Relaxed structures from a DFT study of P on Si's site next to a vacancy of N in Si3N4 (P63/m)

They can include metastable forms and reference structures, such as a clean host or a free molecule. Learned potentials proposed many of the starting structures, and made any amorphous part.

A periodic cell (N95PSi71, charge -3, net moment 1 μB), relaxed in DD-r2SCAN (24.8% exact exchange):
167
Lattice="0 -13.1054 0 11.3496 -6.5527 0 -3.7832 6.5527 11.5686" pbc="T T T"
N 4.811 -8.724 0.632
N 8.574 -15.25 0.74
Si 5.359 -14.614 0.734
Si 9.982 -14.261 0.732
N 5.169 -12.9 0.718
N 1.367 -11.152 0.716
N 8.942 -11.159 0.733
Si -0.217 -10.456 0.726
Si 7.362 -10.437 0.736
N -0.007 -8.75 0.705
N 7.582 -8.749 0.659
Si 1.577 -8.082 0.708
Si 9.149 -8.066 0.732
Si 6.216 -7.675 0.719
N 1.413 -6.357 0.718
N 9.014 -6.345 0.714
N 5.162 -4.516 0.703
Si 3.584 -3.882 0.725
N 1.017 -2.172 0.717
N 3.771 -2.169 0.73
Si 2.399 -1.142 0.726
N 6.304 -6.655 1.972
N 3.794 -10.914 2.145
Si 4.028 -9.178 2.113
N 2.374 -8.572 2.137
N 10.331 -17.493 2.167
Si 7.779 -15.745 2.19
N 6.202 -15.034 2.178
N 2.373 -13.302 2.167
N 9.995 -13.325 2.17
Si 5.163 -11.948 2.169
Si 2.213 -11.576 2.166
Si 9.776 -11.612 2.179
N 6.566 -10.974 2.164
N 9.999 -8.497 2.161
Si 1.391 -5.413 2.172
Si 8.907 -5.417 2.178
Si 6.014 -5.071 2.153
N 0.013 -4.376 2.166
N 2.782 -4.392 2.17
N 7.585 -4.32 2.181
Si 0.197 -2.659 2.166
N 8.582 -15.22 3.626
Si 5.36 -14.609 3.621
Si 10.003 -14.253 3.625
N 5.159 -12.896 3.617
N 8.935 -11.257 3.618
N 1.373 -11.145 3.612
Si -0.215 -10.457 3.615
Si 7.384 -10.417 3.615
N 7.629 -8.827 3.609
N 0.01 -8.749 3.621
Si 1.612 -8.095 3.616
Si 9.066 -8.083 3.61
P 4.952 -7.956 3.617
N 1.418 -6.367 3.615
N 9.012 -6.341 3.616
N 5.186 -4.578 3.618
Si 3.614 -3.915 3.617
N 1.021 -2.175 3.605
N 3.782 -2.189 3.614
Si 2.408 -1.153 3.607
Si 0.196 -2.659 5.043
N 2.374 -0.197 5.046
Si 5.163 -11.949 5.065
Si 2.213 -11.577 5.059
N 6.564 -10.973 5.065
N 3.794 -10.914 5.085
Si 4.027 -9.178 5.12
N 2.373 -8.572 5.096
N -1.355 -6.773 5.082
Si 1.39 -5.412 5.058
Si 8.908 -5.415 5.053
Si -1.575 -5.06 5.056
Si 6.015 -5.069 5.083
N 0.012 -4.377 5.055
N 2.784 -4.395 5.064
N 7.587 -4.319 5.063
Si 7.78 -2.638 5.063
N -1.352 -1.945 5.058
N 6.203 -1.928 5.065
N -1.018 2.167 5.064
N 6.301 -6.655 5.255
N 8.575 -15.248 6.518
N 5.171 -12.902 6.515
N 1.367 -11.15 6.508
N 8.937 -11.163 6.502
Si -0.214 -10.456 6.505
Si 7.357 -10.436 6.494
N -0.007 -8.748 6.542
Si 1.578 -8.081 6.523
Si 9.145 -8.065 6.487
Si -1.367 -7.708 6.522
Si 6.213 -7.673 6.509
N 1.41 -6.358 6.511
N 9.015 -6.343 6.517
N 5.167 -4.513 6.534
Si 3.586 -3.883 6.51
N 1.018 -2.176 6.487
N 3.772 -2.171 6.496
Si 5.361 -1.511 6.509
Si 2.399 -1.144 6.486
N 4.809 -8.723 6.601
N 7.579 -8.748 6.561
Si 5.983 -5.057 7.947
Si -1.585 -5.043 7.946
N 0 -4.377 7.938
Si 0.203 -2.666 7.924
N -1.368 -1.967 7.943
N 2.37 -0.206 7.926
Si -2.404 1.145 7.949
Si 5.157 -11.957 7.956
N 6.559 -10.955 7.952
N 3.779 -10.927 7.98
Si 3.996 -9.215 7.997
N 2.408 -8.522 7.979
N -1.395 -6.759 7.965
N 6.159 -6.763 8.019
Si 1.379 -5.406 7.951
N 2.772 -4.392 7.955
N 7.572 -4.371 7.959
Si 7.771 -2.666 7.951
N 6.201 -1.95 7.955
Si 2.197 1.509 7.956
N -1.012 2.17 7.961
Si 7.353 -10.444 9.394
N -0.003 -8.735 9.418
N 4.792 -8.729 9.448
N 7.562 -8.741 9.414
Si 1.582 -8.065 9.415
Si -1.377 -7.705 9.406
Si 6.185 -7.705 9.426
N 1.399 -6.349 9.4
N -2.417 -4.595 9.393
N 5.16 -4.589 9.41
Si 3.582 -3.897 9.402
N 1.014 -2.182 9.354
N 3.783 -2.19 9.368
Si -2.205 -1.517 9.383
Si 5.364 -1.515 9.402
Si 2.403 -1.156 9.369
N -2.37 0.202 9.399
N 5.187 0.202 9.401
N 1.37 1.964 9.399
Si -0.204 2.659 9.404
N -2.77 4.384 9.398
N 6.554 -10.943 10.839
N -1.414 -6.756 10.845
Si 1.377 -5.4 10.847
Si -1.585 -5.038 10.839
N -0.003 -4.373 10.818
N 2.78 -4.404 10.845
N 7.571 -4.373 10.846
Si 0.213 -2.66 10.805
Si 7.773 -2.665 10.845
N -1.376 -1.973 10.823
N 6.204 -1.962 10.839
N 2.374 -0.214 10.777
Si -2.403 1.145 10.846
N -1.015 2.17 10.847
Si 5.158 -11.963 10.852
N 3.783 -10.929 10.86
Si 3.985 -9.224 10.879
N 2.413 -8.505 10.86
N 6.174 -6.758 10.868
Si 5.984 -5.044 10.854
Si 2.196 1.491 10.86

A periodic cell (N95PSi71, charge +2), relaxed in r2SCAN:
167
Lattice="0 -13.173 0 11.4081 -6.5865 0 -3.8027 6.5865 11.6245" pbc="T T T"
N 8.627 -15.355 0.716
Si 5.395 -14.696 0.721
Si 10.028 -14.348 0.687
N 5.203 -12.973 0.728
N 1.372 -11.202 0.734
N 8.977 -11.249 0.68
Si -0.211 -10.508 0.732
Si 7.395 -10.519 0.721
N -0.002 -8.789 0.699
N 4.815 -8.757 0.73
N 7.604 -8.8 0.731
Si 1.587 -8.105 0.727
Si 9.19 -8.117 0.744
Si 6.225 -7.749 0.741
N 1.386 -6.381 0.716
N 9.011 -6.392 0.729
N 5.181 -4.619 0.733
Si 3.593 -3.917 0.727
N 1.017 -2.172 0.728
N 3.804 -2.2 0.717
Si 2.426 -1.152 0.73
N 10.004 -13.386 2.133
Si 9.816 -11.662 2.15
N 10.387 -17.589 2.182
Si 7.815 -15.849 2.176
N 6.231 -15.148 2.171
N 2.397 -13.381 2.184
Si 5.182 -12.021 2.181
Si 2.212 -11.656 2.186
N 3.804 -10.977 2.191
N 6.588 -11.004 2.177
Si 4.011 -9.26 2.182
N 2.426 -8.555 2.176
N 10.027 -8.563 2.191
N 6.203 -6.797 2.2
Si 1.375 -5.433 2.174
Si 8.984 -5.434 2.182
Si 6.013 -5.072 2.19
N -0.004 -4.39 2.163
N 2.785 -4.421 2.176
N 7.605 -4.391 2.179
Si 0.208 -2.674 2.185
N 8.624 -15.337 3.622
Si 5.388 -14.699 3.616
Si 10.036 -14.325 3.604
N 5.214 -12.974 3.636
N 1.378 -11.203 3.64
N 8.978 -11.208 3.608
Si -0.21 -10.504 3.634
Si 7.395 -10.503 3.627
N -0.001 -8.788 3.623
N 4.819 -8.758 3.644
Si 1.588 -8.108 3.627
Si 9.191 -8.103 3.64
N 1.395 -6.386 3.624
N 9 -6.378 3.64
Si 3.591 -3.924 3.628
N 1.014 -2.174 3.637
N 3.8 -2.206 3.634
Si 2.42 -1.159 3.634
N 7.6 -8.782 3.663
Si 6.222 -7.742 3.654
N 5.178 -4.634 3.652
Si 5.195 -12.032 5.088
Si 2.211 -11.656 5.091
N 3.813 -10.986 5.113
N 6.588 -10.999 5.09
Si 4 -9.267 5.078
N 2.427 -8.558 5.085
N -1.387 -6.78 5.056
Si 1.358 -5.441 5.076
Si 8.979 -5.424 5.086
Si -1.593 -5.061 5.063
Si 6.014 -5.057 5.114
N -0.007 -4.384 5.082
N 2.767 -4.428 5.074
N 7.603 -4.375 5.111
Si 0.204 -2.671 5.087
Si 7.82 -2.657 5.07
N -1.382 -1.962 5.096
N 6.221 -1.985 5.077
N 2.397 -0.207 5.09
N -1.024 2.175 5.092
N 6.188 -6.79 5.152
N 8.63 -15.275 6.517
N 1.376 -11.202 6.545
N 8.978 -11.21 6.528
Si -0.207 -10.496 6.537
Si 7.398 -10.529 6.543
N 0.005 -8.781 6.538
Si 1.595 -8.106 6.537
Si 9.206 -8.097 6.545
Si 6.223 -7.815 6.546
Si -1.341 -7.704 6.517
N 1.392 -6.385 6.536
N 8.966 -6.377 6.549
N 5.156 -4.559 6.549
Si 3.522 -3.913 6.523
N 1.002 -2.17 6.545
N 3.77 -2.201 6.541
Si 5.352 -1.548 6.495
Si 2.394 -1.145 6.543
N 5.251 -13.002 6.556
N 4.806 -8.757 6.56
N 7.61 -8.792 6.579
Si 5.184 -12.037 7.995
N 3.806 -10.995 8.004
N 6.577 -11.002 7.994
Si 3.997 -9.287 7.99
N 2.435 -8.558 7.995
N -1.391 -6.777 7.988
Si 1.35 -5.44 7.99
Si -1.597 -5.056 7.989
N -0.014 -4.383 7.994
N 2.745 -4.408 7.988
N 7.656 -4.324 7.987
Si 5.984 -4.179 7.984
Si 0.2 -2.672 7.998
Si 7.959 -2.621 7.988
N 6.157 -2.248 7.99
N -1.39 -1.965 8.002
N 2.389 -0.204 7.998
Si -2.418 1.157 7.991
Si 2.2 1.515 7.998
N -1.026 2.186 7.993
P 6.213 -7.772 9.335
N 0.005 -8.782 9.444
N 4.861 -8.764 9.432
Si 1.594 -8.106 9.445
N 1.391 -6.385 9.444
N -2.437 -4.599 9.445
N 5.152 -4.557 9.418
N 1.004 -2.17 9.449
N 3.77 -2.201 9.445
Si -2.218 -1.508 9.449
N -2.44 0.209 9.434
N 5.251 0.166 9.431
Si -0.208 2.675 9.449
Si 7.38 -10.525 9.451
N 7.559 -8.772 9.459
Si -1.344 -7.708 9.454
Si 3.519 -3.911 9.452
Si 5.353 -1.553 9.488
Si 2.395 -1.145 9.453
N 1.373 1.968 9.452
N -2.779 4.477 9.462
N 6.17 -6.838 10.772
Si 6.009 -5.076 10.836
Si 5.191 -12.041 10.9
N 3.813 -10.99 10.875
N 6.581 -11.008 10.9
Si 4.016 -9.276 10.909
N 2.444 -8.556 10.889
N -1.394 -6.776 10.906
Si 1.355 -5.441 10.903
Si -1.597 -5.056 10.906
N -0.009 -4.382 10.9
N 2.764 -4.428 10.901
N 7.596 -4.391 10.861
Si 0.202 -2.669 10.904
Si 7.817 -2.669 10.909
N -1.39 -1.965 10.892
N 6.22 -1.99 10.907
N 2.402 -0.208 10.91
Si -2.427 1.158 10.896
Si 2.21 1.514 10.905
N -1.025 2.174 10.894

A periodic cell (N95PSi71), relaxed in r2SCAN:
167
Lattice="0 -13.173 0 11.4081 -6.5865 0 -3.8027 6.5865 11.6245" pbc="T T T"
N 8.611 -15.377 0.747
Si 5.389 -14.705 0.726
Si 10.004 -14.339 0.74
N 5.208 -12.98 0.715
N 1.344 -11.218 0.702
N 8.965 -11.204 0.737
Si -0.234 -10.507 0.718
Si 7.377 -10.506 0.733
N -0.019 -8.79 0.72
N 4.748 -8.818 0.671
N 7.564 -8.788 0.748
Si 1.571 -8.12 0.685
Si 9.163 -8.118 0.731
N 1.414 -6.391 0.718
N 8.992 -6.393 0.732
Si 3.591 -3.925 0.734
N 0.998 -2.169 0.73
N 3.796 -2.207 0.728
Si 2.414 -1.168 0.725
Si 6.153 -7.781 0.788
N 5.165 -4.652 0.759
Si 2.183 -11.663 2.145
N 3.773 -10.987 2.053
P 4.015 -9.295 2.139
N 2.438 -8.61 2.117
N 10.382 -17.593 2.182
Si 7.798 -15.885 2.194
N 6.225 -15.151 2.184
N 2.392 -13.378 2.172
N 10.002 -13.383 2.183
Si 5.171 -12.028 2.161
Si 9.816 -11.658 2.18
N 6.562 -11 2.187
N 9.993 -8.574 2.187
Si 1.38 -5.432 2.171
Si 8.976 -5.447 2.188
Si 5.97 -5.14 2.23
N -0.002 -4.389 2.177
N 2.78 -4.409 2.188
N 7.571 -4.439 2.197
Si 0.189 -2.665 2.183
N 6.013 -6.898 2.296
N 8.639 -15.361 3.629
Si 5.391 -14.689 3.633
Si 10.048 -14.337 3.63
N 5.198 -12.961 3.621
N 1.403 -11.179 3.614
N 8.98 -11.212 3.629
Si -0.196 -10.5 3.625
Si 7.397 -10.517 3.636
N 0.037 -8.783 3.621
Si 1.643 -8.116 3.613
Si 9.137 -8.116 3.634
N 1.428 -6.389 3.614
N 9.002 -6.389 3.639
Si 3.589 -3.904 3.643
N 1.008 -2.15 3.628
N 3.797 -2.186 3.638
Si 2.421 -1.134 3.639
N 7.536 -8.802 3.657
N 5.17 -4.612 3.672
Si 6.059 -7.853 3.833
N 3.887 -10.879 5.006
Si 4.243 -9.128 5.048
N 2.558 -8.503 5.035
Si 5.198 -12.003 5.074
Si 2.282 -11.58 5.064
N 6.611 -11.012 5.091
N -1.389 -6.796 5.079
Si 1.39 -5.433 5.074
Si 8.99 -5.425 5.084
Si -1.586 -5.071 5.081
Si 6.03 -5.038 5.123
N 0.006 -4.39 5.07
N 2.781 -4.398 5.094
N 7.622 -4.365 5.097
Si 0.199 -2.667 5.071
Si 7.831 -2.655 5.091
N -1.399 -1.984 5.072
N 6.24 -1.951 5.086
N 2.428 -0.155 5.082
N -0.998 2.169 5.079
N 6.238 -6.743 5.174
N 8.647 -15.335 6.543
N 5.197 -12.955 6.529
N 1.423 -11.173 6.526
N 8.985 -11.209 6.533
Si -0.177 -10.496 6.525
Si 7.404 -10.493 6.544
N 0.051 -8.779 6.502
Si 1.66 -8.105 6.502
Si 9.199 -8.1 6.529
Si -1.342 -7.744 6.533
N 1.429 -6.383 6.525
N 9.025 -6.374 6.537
Si 3.591 -3.897 6.548
N 3.796 -2.178 6.538
N 1.013 -2.15 6.515
Si 5.391 -1.507 6.536
Si 2.421 -1.125 6.534
N 7.613 -8.776 6.559
N 4.856 -8.733 6.637
Si 6.246 -7.714 6.609
N 5.184 -4.581 6.568
Si 5.184 -12.017 7.989
N 3.809 -10.977 7.996
N 6.589 -11.004 7.988
Si 4.02 -9.261 8.023
N 2.437 -8.559 7.988
N -1.386 -6.797 7.989
Si 1.385 -5.435 7.98
Si -1.587 -5.073 7.983
Si 6.02 -5.045 8.017
N 0.003 -4.391 7.968
N 2.781 -4.404 7.996
N 7.616 -4.375 7.995
Si 0.21 -2.672 7.963
Si 7.82 -2.659 7.989
N -1.376 -1.972 7.978
N 6.231 -1.957 7.989
N 2.384 -0.2 8.006
Si -2.411 1.166 7.984
Si 2.22 1.525 7.998
N -0.996 2.177 7.978
N 6.215 -6.765 8.05
Si 7.385 -10.504 9.442
N 0 -8.789 9.437
N 7.592 -8.785 9.446
Si 1.591 -8.113 9.434
Si -1.379 -7.75 9.442
N 1.413 -6.388 9.432
N -2.44 -4.631 9.431
N 1.008 -2.184 9.42
Si -2.228 -1.517 9.417
Si 5.385 -1.521 9.444
N -2.39 0.21 9.435
N 5.2 0.202 9.443
Si -0.204 2.668 9.445
N 4.816 -8.77 9.483
Si 6.211 -7.742 9.476
N 5.173 -4.602 9.464
Si 3.583 -3.91 9.452
N 3.791 -2.193 9.453
Si 2.406 -1.157 9.463
N 1.378 1.96 9.458
N -2.792 4.417 9.45
Si 0.167 -2.708 10.835
Si 5.167 -12.029 10.899
N 3.784 -10.995 10.911
N 6.568 -11.007 10.891
Si 3.998 -9.279 10.917
N 2.416 -8.57 10.898
N -1.413 -6.808 10.897
N 6.18 -6.793 10.924
Si 1.371 -5.444 10.884
Si -1.611 -5.089 10.881
Si 6.005 -5.067 10.911
N -0.022 -4.418 10.854
N 2.769 -4.415 10.901
N 7.599 -4.394 10.903
Si 7.801 -2.674 10.9
N -1.403 -1.989 10.862
N 6.209 -1.978 10.903
N 2.352 -0.234 10.945
Si -2.423 1.154 10.892
Si 2.195 1.495 10.925
N -1.02 2.174 10.898

A periodic cell (N95PSi71, charge -3, net moment 1 μB), relaxed in r2SCAN:
167
Lattice="0 -13.173 0 11.4081 -6.5865 0 -3.8027 6.5865 11.6245" pbc="T T T"
N 4.835 -8.767 0.638
N 8.618 -15.328 0.743
Si 5.387 -14.689 0.737
Si 10.033 -14.334 0.736
N 5.196 -12.967 0.722
N 1.372 -11.21 0.719
N 8.988 -11.216 0.737
Si -0.218 -10.51 0.729
Si 7.4 -10.49 0.74
N -0.008 -8.795 0.708
N 7.62 -8.793 0.665
Si 1.585 -8.124 0.713
Si 9.196 -8.107 0.736
Si 6.245 -7.715 0.724
N 1.421 -6.39 0.722
N 9.06 -6.378 0.718
N 5.188 -4.54 0.706
Si 3.602 -3.902 0.727
N 1.023 -2.183 0.72
N 3.79 -2.18 0.734
Si 2.411 -1.148 0.73
N 6.335 -6.693 1.987
Si 4.053 -9.222 2.132
N 2.387 -8.617 2.147
N 10.384 -17.584 2.178
Si 7.819 -15.827 2.2
N 6.234 -15.113 2.188
N 2.385 -13.371 2.177
N 10.045 -13.393 2.18
Si 5.189 -12.009 2.179
Si 9.826 -11.672 2.19
Si 2.225 -11.635 2.177
N 3.814 -10.97 2.155
N 6.6 -11.031 2.176
N 10.052 -8.539 2.171
Si 1.398 -5.441 2.182
Si 8.954 -5.444 2.189
Si 6.044 -5.098 2.163
N 0.013 -4.399 2.177
N 2.797 -4.416 2.18
N 7.623 -4.344 2.192
Si 0.199 -2.672 2.176
N 8.626 -15.299 3.643
Si 5.388 -14.684 3.638
Si 10.054 -14.327 3.643
N 5.187 -12.964 3.634
N 8.98 -11.314 3.635
N 1.379 -11.203 3.63
Si -0.216 -10.51 3.632
Si 7.422 -10.472 3.632
N 7.669 -8.872 3.627
N 0.01 -8.793 3.638
Si 1.622 -8.136 3.633
Si 9.116 -8.125 3.628
P 4.991 -7.996 3.635
N 1.426 -6.399 3.633
N 9.058 -6.375 3.633
N 5.211 -4.604 3.635
Si 3.632 -3.935 3.634
N 1.027 -2.186 3.623
N 3.802 -2.2 3.632
Si 2.421 -1.159 3.625
Si 5.189 -12.01 5.089
Si 2.225 -11.636 5.083
N 3.814 -10.971 5.111
N 6.598 -11.03 5.089
Si 4.052 -9.223 5.136
N 2.386 -8.617 5.12
N -1.364 -6.807 5.107
Si 1.398 -5.44 5.082
Si 8.955 -5.443 5.077
Si -1.583 -5.086 5.081
Si 6.044 -5.096 5.108
N 0.012 -4.4 5.08
N 2.798 -4.418 5.089
N 7.625 -4.343 5.087
Si 0.198 -2.673 5.069
Si 7.82 -2.653 5.087
N -1.358 -1.954 5.083
N 6.235 -1.939 5.089
N 2.385 -0.198 5.071
N -1.024 2.177 5.088
N 6.332 -6.692 5.274
N 8.619 -15.326 6.549
N 5.198 -12.969 6.546
N 1.373 -11.208 6.539
N 8.983 -11.22 6.533
Si -0.215 -10.509 6.536
Si 7.395 -10.489 6.525
Si 9.192 -8.107 6.518
Si 6.243 -7.713 6.54
N 1.418 -6.391 6.543
N 9.06 -6.376 6.548
Si 3.604 -3.903 6.542
N 1.024 -2.187 6.52
N 3.792 -2.183 6.528
Si 5.388 -1.518 6.541
Si 2.412 -1.15 6.517
N -0.007 -8.793 6.573
N 4.833 -8.766 6.631
N 7.617 -8.792 6.59
Si 1.587 -8.122 6.554
Si -1.374 -7.747 6.553
N 5.192 -4.538 6.566
Si 5.183 -12.019 7.995
N 3.799 -10.983 8.018
N 6.592 -11.011 7.99
Si 4.017 -9.262 8.034
N 2.42 -8.566 8.017
N -1.403 -6.793 8.003
Si 1.386 -5.434 7.989
Si -1.594 -5.068 7.984
Si 6.013 -5.083 7.987
N 0 -4.399 7.977
N 2.786 -4.415 7.994
N 7.61 -4.394 7.998
Si 0.205 -2.68 7.963
Si 7.811 -2.679 7.99
N -1.375 -1.976 7.982
N 6.234 -1.96 7.994
N 2.382 -0.207 7.965
Si -2.417 1.151 7.987
Si 2.209 1.517 7.994
N -1.018 2.181 7.999
N 6.191 -6.797 8.056
Si 7.391 -10.498 9.439
N 1.407 -6.382 9.446
N -2.43 -4.619 9.438
Si 3.6 -3.917 9.448
N 1.019 -2.191 9.4
N 3.802 -2.201 9.414
Si -2.216 -1.525 9.429
Si 5.392 -1.522 9.447
Si 2.415 -1.161 9.415
N -2.382 0.203 9.445
N 5.214 0.202 9.446
N 1.376 1.973 9.443
Si -0.205 2.673 9.449
N -2.784 4.408 9.443
N -0.003 -8.78 9.464
N 4.817 -8.773 9.493
N 7.601 -8.785 9.458
Si 1.59 -8.106 9.46
Si -1.385 -7.744 9.451
Si 6.216 -7.744 9.471
N 5.185 -4.613 9.456
N 2.387 -0.214 10.831
Si 5.184 -12.025 10.904
N 3.802 -10.985 10.912
N 6.587 -11 10.892
Si 4.006 -9.271 10.93
N 2.426 -8.548 10.912
N -1.422 -6.79 10.897
N 6.205 -6.793 10.92
Si 1.384 -5.428 10.899
Si -1.593 -5.064 10.892
Si 6.014 -5.07 10.907
N -0.003 -4.395 10.871
N 2.794 -4.427 10.898
N 7.61 -4.396 10.899
Si 0.214 -2.673 10.859
Si 7.813 -2.678 10.897
N -1.383 -1.983 10.876
N 6.236 -1.971 10.892
Si -2.416 1.151 10.898
Si 2.207 1.499 10.911
N -1.021 2.18 10.899
